Relaxed structures from a DFT study of these cases:
- tricarbonyl(trimethylenemethane)ruthenium adsorbed on a full inhibitor layer of aniline (bound by aniline + OH* → C6H6N* + H2O; 2.3 per nm²) on hydroxylated monoclinic ZrO2(-111), with 4.5 bridging OH per nm²
- the reaction O-H* + Ru(tmm)(CO)3 → O-Ru(CO)3(tmm·H)* (Ru(tmm)(CO)3 = tricarbonyl(trimethylenemethane)ruthenium) at a full inhibitor layer of aniline (bound by aniline + OH* → C6H6N* + H2O; 2.3 per nm²) on hydroxylated monoclinic ZrO2(-111), with 4.5 bridging OH per nm²
- the reaction [C6H6N]* + Ru(tmm)(CO)3 → [C6H6N]Ru(tmm)(CO)2* + CO (Ru(tmm)(CO)3 = tricarbonyl(trimethylenemethane)ruthenium) at a full inhibitor layer of aniline (bound by aniline + OH* → C6H6N* + H2O; 2.3 per nm²) on hydroxylated monoclinic ZrO2(-111), with 4.5 bridging OH per nm²
- the reaction Ru(tmm)(CO)3 → Ru(tmm)(CO)2* + CO (Ru(tmm)(CO)3 = tricarbonyl(trimethylenemethane)ruthenium) at a full inhibitor layer of aniline (bound by aniline + OH* → C6H6N* + H2O; 2.3 per nm²) on hydroxylated monoclinic ZrO2(-111), with 4.5 bridging OH per nm²
- tricarbonyl(trimethylenemethane)ruthenium adsorbed on a full inhibitor layer of aniline (bound by aniline + OH* → C6H6N* + H2O; 2.3 per nm²), less one molecule per cell, on hydroxylated monoclinic ZrO2(-111), with 4.5 bridging OH per nm²
- the reaction O-H* + Ru(tmm)(CO)3 → O-Ru(CO)3(tmm·H)* (Ru(tmm)(CO)3 = tricarbonyl(trimethylenemethane)ruthenium) at a full inhibitor layer of aniline (bound by aniline + OH* → C6H6N* + H2O; 2.3 per nm²), less one molecule per cell, on hydroxylated monoclinic ZrO2(-111), with 4.5 bridging OH per nm²
- the reaction Ru(tmm)(CO)3 → Ru(tmm)(CO)2* + CO (Ru(tmm)(CO)3 = tricarbonyl(trimethylenemethane)ruthenium) at a full inhibitor layer of aniline (bound by aniline + OH* → C6H6N* + H2O; 2.3 per nm²), less one molecule per cell, on hydroxylated monoclinic ZrO2(-111), with 4.5 bridging OH per nm²
- the reaction [C6H6N]* + Ru(tmm)(CO)3 → [C6H6N]Ru(tmm)(CO)2* + CO (Ru(tmm)(CO)3 = tricarbonyl(trimethylenemethane)ruthenium) at a full inhibitor layer of aniline (bound by aniline + OH* → C6H6N* + H2O; 2.3 per nm²), less one molecule per cell, on hydroxylated monoclinic ZrO2(-111), with 4.5 bridging OH per nm²

They can include metastable forms and reference structures, such as a clean host or a free molecule. Learned potentials proposed many of the starting structures, and made any amorphous part.

A slab (C25H33N3O78RuZr36), relaxed in r2SCAN+rVV10 with the first 45 atoms held:
176
Lattice="11.9703 0 0 -4.9808 11.1149 0 0 0 30" pbc="T T F"
H 0.136 2.003 6.001
H 6.455 5.707 6.001
H 0.808 9.414 6
H 7.439 2.711 6.131
H 1.79 6.416 6.131
H -3.862 10.115 6.135
O -0.314 2.757 6.399
O 6.005 6.461 6.4
O 0.357 10.167 6.4
O 7.946 3.331 6.665
O 2.297 7.037 6.664
O -3.355 10.739 6.665
O 10.665 0.424 7.316
O 5.014 4.129 7.315
O -0.636 7.834 7.316
O 4.149 0.677 7.63
O 8.146 0.699 7.563
Zr 9.684 2.355 7.648
O -1.501 4.382 7.631
O 2.496 4.404 7.561
Zr 4.033 6.059 7.648
O -3.155 8.109 7.562
O 4.819 8.087 7.63
Zr -1.617 9.764 7.648
Zr 3.741 2.632 8.046
Zr -1.91 6.337 8.046
Zr 4.411 10.042 8.046
Zr 6.226 0.108 8.101
Zr 0.575 3.813 8.1
Zr 6.894 7.518 8.101
O 1.751 2.014 8.175
O 8.07 5.719 8.178
O 2.42 9.424 8.178
Zr 0.501 0.4 8.405
Zr 6.821 4.106 8.405
Zr 1.17 7.811 8.405
O 5.89 2.14 8.743
O 0.24 5.845 8.743
O 6.559 9.55 8.743
O -0.659 2.231 9.026
O 5.661 5.936 9.027
O 0.01 9.641 9.027
O 8.57 3.07 9.241
O 2.919 6.775 9.241
O -2.731 10.48 9.241
O 3.799 3.023 9.987
O -1.853 6.723 9.989
O 4.463 10.432 9.991
O 6.682 0.18 10.31
O 1.028 3.888 10.309
O 7.347 7.589 10.306
O 0.247 0.321 10.539
O 6.569 4.022 10.541
O 0.92 7.729 10.539
Zr 5.553 2.033 10.866
Zr -0.1 5.738 10.862
Zr 6.214 9.448 10.868
O 4.249 0.467 11.048
O 4.913 7.878 11.045
Zr -0.262 2.328 11.14
O -1.404 4.173 11.057
Zr 6.061 6.032 11.13
Zr 0.413 9.738 11.131
Zr 8.619 3.537 11.27
Zr 2.968 7.249 11.267
Zr -2.682 10.95 11.258
O 9.751 1.736 11.421
O 4.103 5.444 11.426
O -1.545 9.146 11.419
Zr 8.439 0.161 11.602
Zr 2.787 3.871 11.587
Zr -2.868 7.578 11.586
O 1.811 1.865 11.882
O 8.127 5.568 11.892
O 2.474 9.273 11.902
O 7.304 1.981 12.076
O 1.65 5.69 12.074
O -3.998 9.397 12.056
O 4.542 2.942 12.456
O -1.096 6.655 12.461
O 5.208 10.349 12.47
O 6.141 6.539 13.134
O 0.488 10.222 13.143
O -0.199 2.797 13.154
O 8.944 3.629 13.472
O 3.291 7.335 13.462
O -2.343 11.031 13.453
O 8.129 0.054 13.736
O 2.477 3.764 13.717
O -3.178 7.479 13.705
Zr 1.553 1.751 14.021
Zr 7.859 5.474 14.035
Zr 2.213 9.174 14.053
O 0.236 0.21 14.263
O 6.545 3.914 14.28
O 0.909 7.609 14.33
Zr 7.703 2.064 14.383
Zr 4.557 3.316 14.438
Zr 2.065 5.769 14.368
Zr -1.096 7.024 14.434
Zr -3.59 9.484 14.363
O 5.742 1.477 14.548
Zr 5.22 10.713 14.469
O 0.094 5.176 14.598
Zr 5.086 7.297 14.642
O 6.402 8.904 14.551
Zr -0.574 10.98 14.641
Zr -1.248 3.575 14.672
O 9.777 1.65 14.975
O 4.126 5.355 14.957
O -1.527 9.047 14.962
O 3.311 1.708 15.143
O -2.348 5.438 15.124
O 3.969 9.103 15.158
O 0.509 2.646 15.694
O 6.742 6.383 15.692
O 1.08 10.086 15.708
H 1.03 3.295 16.184
H 6.619 5.786 16.445
H 11.562 0.673 16.539
N 7.681 2.56 16.508
N 2.063 6.119 16.532
H 0.978 9.49 16.464
N -3.656 9.771 16.508
H 5.099 2.062 16.701
H -0.568 5.841 16.721
H 8.617 2.686 16.865
H 3.01 6.163 16.897
H -2.978 9.144 16.931
C 6.261 10.92 17.108
C 5.4 2.978 17.191
C 6.781 3.276 17.249
O -1.525 3.675 17.173
C -0.184 6.703 17.247
C 1.214 6.901 17.281
C 7.161 9.838 17.257
H 9.373 0.693 17.675
H 3.414 3.445 17.812
C 5.062 10.965 17.819
C 4.458 3.73 17.882
H -2.117 7.276 17.95
C -1.053 7.496 17.987
C 7.155 4.35 18.093
C 1.684 7.944 18.108
H 2.751 8.142 18.143
H 8.204 4.61 18.182
C 6.796 8.827 18.17
C -1.202 3.549 18.278
H 7.458 7.974 18.292
H 1.329 1.985 18.39
H 1.62 4.475 18.592
C 4.842 4.809 18.67
C 4.72 9.954 18.704
C 6.204 5.088 18.784
C -0.574 8.534 18.778
C 0.805 8.739 18.833
C 5.606 8.891 18.877
H 4.107 5.392 19.211
H -1.251 9.156 19.35
H 3.796 10.003 19.265
H 6.535 5.902 19.42
H 1.204 9.542 19.444
C 1.106 1.973 19.452
C 1.388 4.366 19.646
H 5.358 8.093 19.571
H 1.018 0.99 19.899
Ru -0.565 3.358 20.024
H 1.529 5.256 20.248
C 1.484 3.082 20.271
C 10.147 2.041 20.658
C -1.452 4.89 20.774
O 9.415 1.262 21.059
O -1.955 5.826 21.193
C 0.995 3.038 21.615
H 0.922 2.079 22.111
H 1.15 3.899 22.253

A slab (C25H33N3O78RuZr36), relaxed in r2SCAN+rVV10 with the first 45 atoms held:
176
Lattice="11.9703 0 0 -4.9808 11.1149 0 0 0 30" pbc="T T F"
H 0.136 2.003 6.001
H 6.455 5.707 6.001
H 0.808 9.414 6
H 7.439 2.711 6.131
H 1.79 6.416 6.131
H -3.862 10.115 6.135
O -0.314 2.757 6.399
O 6.005 6.461 6.4
O 0.357 10.167 6.4
O 7.946 3.331 6.665
O 2.297 7.037 6.664
O -3.355 10.739 6.665
O 10.665 0.424 7.316
O 5.014 4.129 7.315
O -0.636 7.834 7.316
O 4.149 0.677 7.63
O 8.146 0.699 7.563
Zr 9.684 2.355 7.648
O -1.501 4.382 7.631
O 2.496 4.404 7.561
Zr 4.033 6.059 7.648
O -3.155 8.109 7.562
O 4.819 8.087 7.63
Zr -1.617 9.764 7.648
Zr 3.741 2.632 8.046
Zr -1.91 6.337 8.046
Zr 4.411 10.042 8.046
Zr 6.226 0.108 8.101
Zr 0.575 3.813 8.1
Zr 6.894 7.518 8.101
O 1.751 2.014 8.175
O 8.07 5.719 8.178
O 2.42 9.424 8.178
Zr 0.501 0.4 8.405
Zr 6.821 4.106 8.405
Zr 1.17 7.811 8.405
O 5.89 2.14 8.743
O 0.24 5.845 8.743
O 6.559 9.55 8.743
O -0.659 2.231 9.026
O 5.661 5.936 9.027
O 0.01 9.641 9.027
O 8.57 3.07 9.241
O 2.919 6.775 9.241
O -2.731 10.48 9.241
O 3.799 3.024 9.987
O -1.853 6.724 9.989
O 4.463 10.433 9.99
O 6.682 0.18 10.31
O 1.028 3.888 10.309
O 7.347 7.588 10.306
O 0.246 0.32 10.539
O 6.569 4.022 10.541
O 0.919 7.729 10.539
Zr 5.553 2.033 10.866
Zr -0.1 5.738 10.863
Zr 6.212 9.448 10.869
O 4.248 0.468 11.045
O 4.913 7.878 11.045
Zr -0.262 2.328 11.14
O -1.404 4.173 11.055
Zr 6.061 6.032 11.13
Zr 0.412 9.739 11.131
Zr 8.618 3.537 11.271
Zr 2.967 7.249 11.268
Zr -2.682 10.95 11.257
O 9.751 1.736 11.423
O 4.103 5.444 11.426
O -1.545 9.146 11.421
Zr 8.438 0.162 11.602
Zr 2.786 3.871 11.586
Zr -2.868 7.576 11.585
O 1.81 1.866 11.879
O 8.128 5.567 11.892
O 2.472 9.274 11.902
O 7.303 1.982 12.078
O 1.649 5.691 12.074
O -3.997 9.396 12.054
O 4.542 2.94 12.457
O -1.098 6.651 12.461
O 5.203 10.348 12.466
O 6.141 6.536 13.134
O 0.489 10.232 13.143
O -0.2 2.802 13.155
O 8.946 3.63 13.475
O 3.289 7.335 13.461
O -2.342 11.033 13.451
O 8.131 0.058 13.738
O 2.477 3.766 13.715
O -3.178 7.477 13.705
Zr 1.554 1.75 14.017
Zr 7.861 5.474 14.037
Zr 2.212 9.175 14.052
O 0.233 0.209 14.244
O 6.544 3.916 14.278
O 0.905 7.611 14.319
Zr 7.702 2.069 14.39
Zr 4.556 3.32 14.437
Zr 2.063 5.769 14.37
Zr -1.097 7.026 14.435
Zr -3.594 9.483 14.353
O 6.398 8.904 14.538
Zr 5.219 10.714 14.467
O 5.743 1.483 14.563
O 0.095 5.178 14.603
Zr 5.084 7.297 14.639
Zr -0.574 10.983 14.642
Zr -1.244 3.575 14.677
O 9.773 1.654 14.984
O 4.122 5.357 14.957
O -1.53 9.052 14.961
O 3.31 1.71 15.143
O -2.346 5.435 15.132
O 3.967 9.102 15.157
O 0.504 2.624 15.684
O 6.744 6.388 15.689
O 1.083 10.088 15.704
H 1.031 3.196 16.254
H 11.523 0.643 16.492
N 7.684 2.581 16.518
H 6.637 5.808 16.457
N 2.065 6.157 16.533
H 0.99 9.503 16.47
N -3.681 9.759 16.498
H 5.077 2.135 16.709
H -0.566 5.852 16.714
H 8.621 2.706 16.877
H 3.01 6.212 16.9
H -2.993 9.151 16.933
C 6.227 10.897 17.075
C 5.402 3.047 17.194
O -1.444 3.669 17.241
C -0.192 6.727 17.227
C 7.14 9.83 17.246
C 6.791 3.309 17.257
C 1.206 6.934 17.271
H 9.34 0.673 17.641
H 3.421 3.588 17.794
C 5.037 10.955 17.801
C 4.477 3.832 17.874
H -2.137 7.308 17.885
C -1.074 7.531 17.939
C 7.191 4.371 18.105
C 1.659 7.986 18.099
H 8.249 4.595 18.202
H 2.725 8.186 18.151
C 6.796 8.843 18.193
C -0.956 3.39 18.254
H 7.47 8.005 18.337
C 4.888 4.904 18.656
C -0.612 8.584 18.721
C 4.717 9.97 18.724
C 6.258 5.14 18.785
C 0.767 8.787 18.8
C 5.616 8.92 18.916
H 4.169 5.523 19.18
O 1.569 0.647 19.314
H 1.371 5.255 19.252
H -1.3 9.222 19.261
H 3.8 10.027 19.296
H 6.606 5.948 19.419
H 1.155 9.598 19.408
C 0.839 1.498 19.523
H 5.386 8.143 19.639
Ru -0.263 3.022 19.957
C 1.442 4.48 20.006
H 2.408 4.003 20.12
H -0.866 5.804 20.129
C 10.164 2.057 20.57
C -0.75 5.014 20.861
O 9.239 1.515 20.964
C 0.567 4.525 21.135
H -1.497 4.965 21.644
C 0.625 3.381 21.99
H 1.579 2.892 22.143
H -0.092 3.294 22.796

A slab (C25H33N3O78RuZr36), relaxed in r2SCAN+rVV10 with the first 45 atoms held:
176
Lattice="11.9703 0 0 -4.9808 11.1149 0 0 0 30" pbc="T T F"
H 0.136 2.003 6.001
H 6.455 5.707 6.001
H 0.808 9.414 6
H 7.439 2.711 6.131
H 1.79 6.416 6.131
H -3.862 10.115 6.135
O -0.314 2.757 6.399
O 6.005 6.461 6.4
O 0.357 10.167 6.4
O 7.946 3.331 6.665
O 2.297 7.037 6.664
O -3.355 10.739 6.665
O 10.665 0.424 7.316
O 5.014 4.129 7.315
O -0.636 7.834 7.316
O 4.149 0.677 7.63
O 8.146 0.699 7.563
Zr 9.684 2.355 7.648
O -1.501 4.382 7.631
O 2.496 4.404 7.561
Zr 4.033 6.059 7.648
O -3.155 8.109 7.562
O 4.819 8.087 7.63
Zr -1.617 9.764 7.648
Zr 3.741 2.632 8.046
Zr -1.91 6.337 8.046
Zr 4.411 10.042 8.046
Zr 6.226 0.108 8.101
Zr 0.575 3.813 8.1
Zr 6.894 7.518 8.101
O 1.751 2.014 8.175
O 8.07 5.719 8.178
O 2.42 9.424 8.178
Zr 0.501 0.4 8.405
Zr 6.821 4.106 8.405
Zr 1.17 7.811 8.405
O 5.89 2.14 8.743
O 0.24 5.845 8.743
O 6.559 9.55 8.743
O -0.659 2.231 9.026
O 5.661 5.936 9.027
O 0.01 9.641 9.027
O 8.57 3.07 9.241
O 2.919 6.775 9.241
O -2.731 10.48 9.241
O 3.799 3.024 9.987
O -1.852 6.723 9.989
O 4.463 10.433 9.99
O 6.682 0.18 10.31
O 1.028 3.888 10.308
O 7.347 7.588 10.306
O 0.246 0.32 10.539
O 6.569 4.022 10.541
O 0.919 7.729 10.539
Zr 5.553 2.033 10.865
Zr -0.1 5.738 10.863
Zr 6.212 9.448 10.868
O 4.248 0.467 11.045
O 4.913 7.877 11.045
Zr -0.263 2.328 11.14
O -1.404 4.172 11.055
Zr 6.061 6.032 11.13
Zr 0.412 9.738 11.131
Zr 8.618 3.537 11.271
Zr 2.967 7.249 11.268
Zr -2.682 10.95 11.257
O 9.751 1.736 11.422
O 4.102 5.444 11.426
O -1.545 9.146 11.421
Zr 8.438 0.162 11.602
Zr 2.786 3.871 11.586
Zr -2.868 7.575 11.585
O 1.81 1.866 11.879
O 8.128 5.567 11.893
O 2.472 9.274 11.902
O 7.303 1.982 12.078
O 1.649 5.69 12.074
O -3.997 9.395 12.054
O 4.542 2.94 12.457
O -1.098 6.651 12.462
O 5.204 10.348 12.466
O 6.141 6.535 13.134
O 0.489 10.231 13.144
O -0.2 2.801 13.156
O 8.946 3.629 13.475
O 3.289 7.335 13.461
O -2.342 11.033 13.451
O 8.131 0.057 13.737
O 2.477 3.765 13.715
O -3.177 7.475 13.705
Zr 1.554 1.75 14.018
Zr 7.861 5.473 14.037
Zr 2.212 9.175 14.052
O 0.234 0.208 14.246
O 6.545 3.915 14.278
O 0.905 7.61 14.321
Zr 7.702 2.068 14.389
Zr 4.557 3.318 14.436
Zr 2.062 5.768 14.369
Zr -1.097 7.024 14.435
Zr -3.594 9.483 14.354
O 6.398 8.904 14.538
Zr 5.219 10.712 14.466
O 5.742 1.482 14.563
O 0.094 5.179 14.603
Zr 5.084 7.296 14.639
Zr -0.575 10.982 14.642
Zr -1.245 3.574 14.678
O 9.774 1.653 14.984
O 4.122 5.356 14.956
O -1.531 9.051 14.961
O 3.31 1.71 15.143
O -2.346 5.433 15.134
O 3.967 9.101 15.157
O 0.504 2.625 15.685
O 6.744 6.387 15.689
O 1.082 10.087 15.704
H 1.031 3.197 16.254
H 11.522 0.639 16.494
N 7.686 2.579 16.517
H 6.637 5.808 16.458
N 2.064 6.151 16.532
H 0.99 9.504 16.47
N -3.681 9.756 16.498
H 5.078 2.138 16.709
H -0.569 5.856 16.72
H 8.624 2.702 16.874
H 3.011 6.205 16.897
H -2.993 9.147 16.932
C 6.227 10.894 17.078
C 5.406 3.049 17.195
C -0.189 6.729 17.231
C 7.14 9.826 17.248
C 6.796 3.309 17.257
O -1.442 3.666 17.251
C 1.209 6.932 17.272
H 9.341 0.67 17.648
H 3.427 3.595 17.796
C 5.039 10.951 17.807
C 4.483 3.836 17.876
H -2.129 7.32 17.895
C -1.066 7.539 17.946
C 7.199 4.368 18.106
C 1.669 7.982 18.098
H 2.737 8.177 18.147
H 8.257 4.59 18.202
C 6.798 8.84 18.196
C -0.947 3.384 18.261
H 7.473 8.002 18.338
C 4.898 4.908 18.658
C -0.597 8.589 18.725
C 4.721 9.967 18.73
C 6.268 5.139 18.786
C 0.783 8.787 18.801
C 5.62 8.916 18.921
H 1.397 5.242 19.23
H 4.181 5.528 19.183
O 1.583 0.635 19.304
H -1.281 9.231 19.268
H 3.806 10.024 19.305
H 6.619 5.947 19.421
H 1.176 9.597 19.407
C 0.858 1.49 19.516
H 5.392 8.14 19.645
Ru -0.237 3.016 19.958
C 1.474 4.468 19.984
H 2.439 3.988 20.088
H -0.828 5.802 20.134
C 10.194 2.055 20.591
C -0.706 5.012 20.866
O 9.275 1.512 20.997
C 0.612 4.519 21.124
H -1.443 4.968 21.658
C 0.677 3.376 21.98
H 1.631 2.883 22.121
H -0.031 3.292 22.795

A slab (C18H27N3O75Zr36), relaxed in r2SCAN+rVV10 with the first 45 atoms held:
159
Lattice="11.9703 0 0 -4.9808 11.1149 0 0 0 27.5" pbc="T T F"
H 0.136 2.003 6.001
H 6.455 5.707 6.001
H 0.808 9.414 6
H 7.439 2.711 6.131
H 1.79 6.416 6.131
H -3.862 10.115 6.135
O -0.314 2.757 6.399
O 6.005 6.461 6.4
O 0.357 10.167 6.4
O 7.946 3.331 6.665
O 2.297 7.037 6.664
O -3.355 10.739 6.665
O 10.665 0.424 7.316
O 5.014 4.129 7.315
O -0.636 7.834 7.316
O 4.149 0.677 7.63
O 8.146 0.699 7.563
Zr 9.684 2.355 7.648
O -1.501 4.382 7.631
O 2.496 4.404 7.561
Zr 4.033 6.059 7.648
O -3.155 8.109 7.562
O 4.819 8.087 7.63
Zr -1.617 9.764 7.647
Zr 3.741 2.632 8.046
Zr -1.91 6.337 8.046
Zr 4.411 10.042 8.046
Zr 6.226 0.108 8.101
Zr 0.575 3.813 8.1
Zr 6.894 7.518 8.101
O 1.751 2.014 8.175
O 8.07 5.719 8.178
O 2.42 9.424 8.178
Zr 0.501 0.4 8.405
Zr 6.821 4.106 8.405
Zr 1.17 7.811 8.405
O 5.89 2.14 8.743
O 0.24 5.845 8.743
O 6.559 9.55 8.743
O -0.659 2.231 9.026
O 5.661 5.936 9.027
O 0.01 9.641 9.027
O 8.57 3.07 9.241
O 2.919 6.775 9.241
O -2.731 10.48 9.241
O 3.797 3.017 9.99
O -1.853 6.727 9.99
O 4.464 10.433 9.989
O 6.681 0.18 10.311
O 1.029 3.883 10.308
O 7.348 7.591 10.309
O 0.25 0.32 10.538
O 6.568 4.023 10.541
O 0.92 7.73 10.54
Zr 5.552 2.033 10.866
Zr -0.103 5.74 10.868
Zr 6.214 9.448 10.871
O 4.25 0.467 11.055
Zr -0.259 2.325 11.129
O -1.404 4.175 11.05
Zr 6.062 6.036 11.135
O 4.915 7.878 11.05
Zr 0.413 9.736 11.132
Zr 8.617 3.544 11.264
Zr 2.969 7.244 11.265
Zr -2.681 10.95 11.262
O 9.75 1.742 11.418
O 4.103 5.439 11.422
O -1.545 9.147 11.421
Zr 8.443 0.165 11.598
Zr 2.786 3.867 11.589
Zr -2.863 7.575 11.592
O 1.809 1.861 11.895
O 8.125 5.574 11.89
O 2.476 9.273 11.9
O 7.302 1.983 12.077
O 1.653 5.688 12.064
O -3.995 9.396 12.061
O 4.545 2.938 12.465
O -1.104 6.65 12.469
O 5.211 10.367 12.461
O -0.188 2.808 13.137
O 6.132 6.519 13.144
O 0.474 10.207 13.151
O 8.936 3.639 13.451
O 3.306 7.33 13.463
O -2.35 11.037 13.461
O 8.126 0.06 13.736
O 2.473 3.763 13.72
O -3.17 7.471 13.722
Zr 1.541 1.759 14.037
Zr 7.857 5.473 14.037
Zr 2.217 9.164 14.041
O 0.237 0.215 14.287
O 6.548 3.907 14.297
O 0.913 7.616 14.3
Zr 7.712 2.073 14.369
Zr 4.557 3.316 14.445
Zr 2.073 5.772 14.362
Zr -3.595 9.48 14.36
Zr -1.096 7.007 14.461
O 6.391 8.896 14.493
Zr 5.218 10.719 14.468
O 5.747 1.473 14.59
Zr -1.243 3.596 14.629
O 0.083 5.199 14.557
Zr -0.577 10.979 14.645
Zr 5.086 7.298 14.66
O 9.773 1.673 14.955
O 4.134 5.341 14.96
O -1.529 9.058 14.985
O -2.35 5.405 15.149
O 3.967 9.115 15.143
O 3.302 1.707 15.151
O 0.418 2.669 15.714
O 6.753 6.373 15.687
O 1.092 10.057 15.731
H 0.921 3.289 16.257
H 1.639 10.592 16.319
H 6.634 5.785 16.448
N 7.711 2.518 16.52
N 1.984 5.89 16.514
N -3.769 9.687 16.508
H 11.529 0.658 16.628
H 0.329 7.966 16.605
H 5.128 1.972 16.755
H 8.65 2.679 16.873
H -3.179 8.958 16.899
H 2.716 5.345 16.958
C 6.153 10.864 17.07
C 5.426 2.888 17.242
C -0.003 7.109 17.183
C 6.994 9.731 17.168
C 6.798 3.226 17.262
C 0.857 5.993 17.302
H 9.258 0.651 17.592
C 4.894 10.878 17.68
H 3.451 3.281 17.945
C -1.162 7.202 17.948
H -1.756 8.107 17.881
C 6.514 8.641 17.924
C 4.485 3.613 17.966
H 7.143 7.761 18.014
C 7.165 4.324 18.073
H 8.212 4.611 18.121
C 0.488 4.998 18.229
H 1.141 4.139 18.37
C 4.428 9.781 18.388
C 5.26 8.669 18.514
C 4.86 4.708 18.733
C 6.215 5.037 18.791
C -1.526 6.194 18.831
H 3.447 9.789 18.845
C -0.682 5.094 18.969
H 4.919 7.804 19.074
H 4.127 5.269 19.299
H 6.538 5.868 19.41
H -2.424 6.279 19.43
H -0.931 4.305 19.669

A slab (C25H33N3O78RuZr36), relaxed in r2SCAN+rVV10 with the first 45 atoms held:
176
Lattice="11.9703 0 0 -4.9808 11.1149 0 0 0 30" pbc="T T F"
H 0.136 2.003 6.001
H 6.455 5.707 6.001
H 0.808 9.414 6
H 7.439 2.711 6.131
H 1.79 6.416 6.131
H -3.862 10.115 6.135
O -0.314 2.757 6.399
O 6.005 6.461 6.4
O 0.357 10.167 6.4
O 7.946 3.331 6.665
O 2.297 7.037 6.664
O -3.355 10.739 6.665
O 10.665 0.424 7.316
O 5.014 4.129 7.315
O -0.636 7.834 7.316
O 4.149 0.677 7.63
O 8.146 0.699 7.563
Zr 9.684 2.355 7.648
O -1.501 4.382 7.631
O 2.496 4.404 7.561
Zr 4.033 6.059 7.648
O -3.155 8.109 7.562
O 4.819 8.087 7.63
Zr -1.617 9.764 7.648
Zr 3.741 2.632 8.046
Zr -1.91 6.337 8.046
Zr 4.411 10.042 8.046
Zr 6.226 0.108 8.101
Zr 0.575 3.813 8.1
Zr 6.894 7.518 8.101
O 1.751 2.014 8.175
O 8.07 5.719 8.178
O 2.42 9.424 8.178
Zr 0.501 0.4 8.405
Zr 6.821 4.106 8.405
Zr 1.17 7.811 8.405
O 5.89 2.14 8.743
O 0.24 5.845 8.743
O 6.559 9.55 8.743
O -0.659 2.231 9.026
O 5.661 5.936 9.027
O 0.01 9.641 9.027
O 8.57 3.07 9.241
O 2.919 6.775 9.241
O -2.731 10.48 9.241
O 3.797 3.007 9.984
O -1.861 6.721 9.988
O 4.456 10.414 9.996
O 6.681 0.174 10.313
O 1.025 3.878 10.305
O 7.34 7.593 10.304
O 0.246 0.312 10.536
O 6.567 4.021 10.539
O 0.92 7.733 10.539
Zr 5.557 2.026 10.854
Zr -0.103 5.738 10.854
Zr 6.221 9.443 10.857
O 4.259 0.459 11.077
Zr -0.265 2.312 11.13
O -1.4 4.176 11.071
Zr 6.054 6.03 11.131
O 4.912 7.882 11.073
Zr 0.411 9.735 11.149
Zr 8.616 3.542 11.263
Zr 2.96 7.257 11.286
Zr -2.678 10.943 11.281
O 9.736 1.735 11.4
O 4.096 5.441 11.426
O -1.547 9.147 11.418
Zr 8.427 0.154 11.608
Zr 2.776 3.865 11.568
Zr -2.878 7.583 11.588
O 1.814 1.84 11.893
O 8.122 5.575 11.888
O 2.451 9.272 11.936
O 7.295 1.98 12.079
O 1.643 5.692 12.064
O -4.002 9.399 12.067
O 4.554 2.942 12.432
O -1.082 6.702 12.436
O 5.24 10.39 12.457
O -0.206 2.726 13.133
O 6.129 6.514 13.137
O 0.461 10.181 13.205
O 8.931 3.644 13.444
O 3.257 7.318 13.493
O -2.353 11.014 13.516
O 8.116 0.057 13.731
O 2.466 3.744 13.666
O -3.191 7.458 13.706
Zr 1.542 1.738 14.05
Zr 7.857 5.472 14.045
Zr 2.154 9.183 14.143
O 6.547 3.913 14.291
Zr 7.717 2.077 14.363
Zr 4.553 3.316 14.385
O 0.05 5.158 14.434
Zr 2.04 5.711 14.365
Zr -1.099 6.978 14.407
Zr -3.573 9.459 14.419
Zr 5.239 10.705 14.421
O 0.266 0.178 14.48
O 6.391 8.883 14.539
O 5.747 1.514 14.65
Zr -1.25 3.56 14.626
Zr 5.072 7.281 14.633
O 0.943 7.546 14.552
Zr -0.507 10.957 14.757
O 9.807 1.636 14.874
O 4.116 5.331 14.954
O -1.492 8.976 14.958
O 3.307 1.76 15.135
O -2.345 5.423 15.145
O 3.979 9.123 15.134
O 0.448 2.726 15.685
O 6.71 6.361 15.713
O 1.118 10.092 15.796
H 1.004 3.46 16.029
H 6.484 5.682 16.365
N 7.929 2.655 16.457
N 1.897 5.144 16.476
N -3.579 9.474 16.563
H 8.871 2.484 16.792
H 5.284 2.847 16.754
H 2.796 4.786 16.78
H -0.116 6.848 16.806
H -3.2 8.55 16.774
H -1.592 10.543 16.934
H 4.394 0.983 16.985
O 9.454 0.06 17.075
H 0.778 0.863 17.186
C 7.258 3.462 17.342
C 3.47 10.696 17.331
C 5.851 3.548 17.365
O 3.499 7.278 17.351
C 2.742 8.137 17.376
C 3.917 0.177 17.543
C 1.015 5.177 17.536
C -0.071 6.071 17.566
C -4.401 9.869 17.599
Ru 1.874 9.787 17.822
C 0.364 0.12 17.859
H 3.109 0.661 18.102
H -0.872 8.721 18.131
H 9.04 4.215 18.285
C 7.956 4.255 18.279
H 4.107 4.415 18.268
C 5.19 4.389 18.255
H 7.096 7.875 18.261
C 6.968 8.934 18.467
C -0.127 10.673 18.518
H 1.967 3.586 18.635
C 1.151 4.304 18.637
C -0.988 6.06 18.608
H -1.829 6.747 18.59
H 5.945 1.395 18.674
C -0.159 9.278 18.724
C 5.875 0.374 19.033
C 11.6 0.526 18.964
H -0.509 1.588 19.138
C 5.899 5.182 19.147
C 7.291 5.095 19.154
C 2.549 9.437 19.521
C 6.226 9.352 19.562
C 0.253 4.322 19.69
C -0.837 5.19 19.681
H 0.093 8.832 19.679
H 7.866 5.7 19.848
H 5.378 5.842 19.829
C 6.052 10.709 19.829
H 6.273 0.215 20.027
H 5.785 8.61 20.22
H 0.395 3.638 20.52
H -1.549 5.189 20.496
O 2.953 9.18 20.558
H 5.486 11.031 20.695
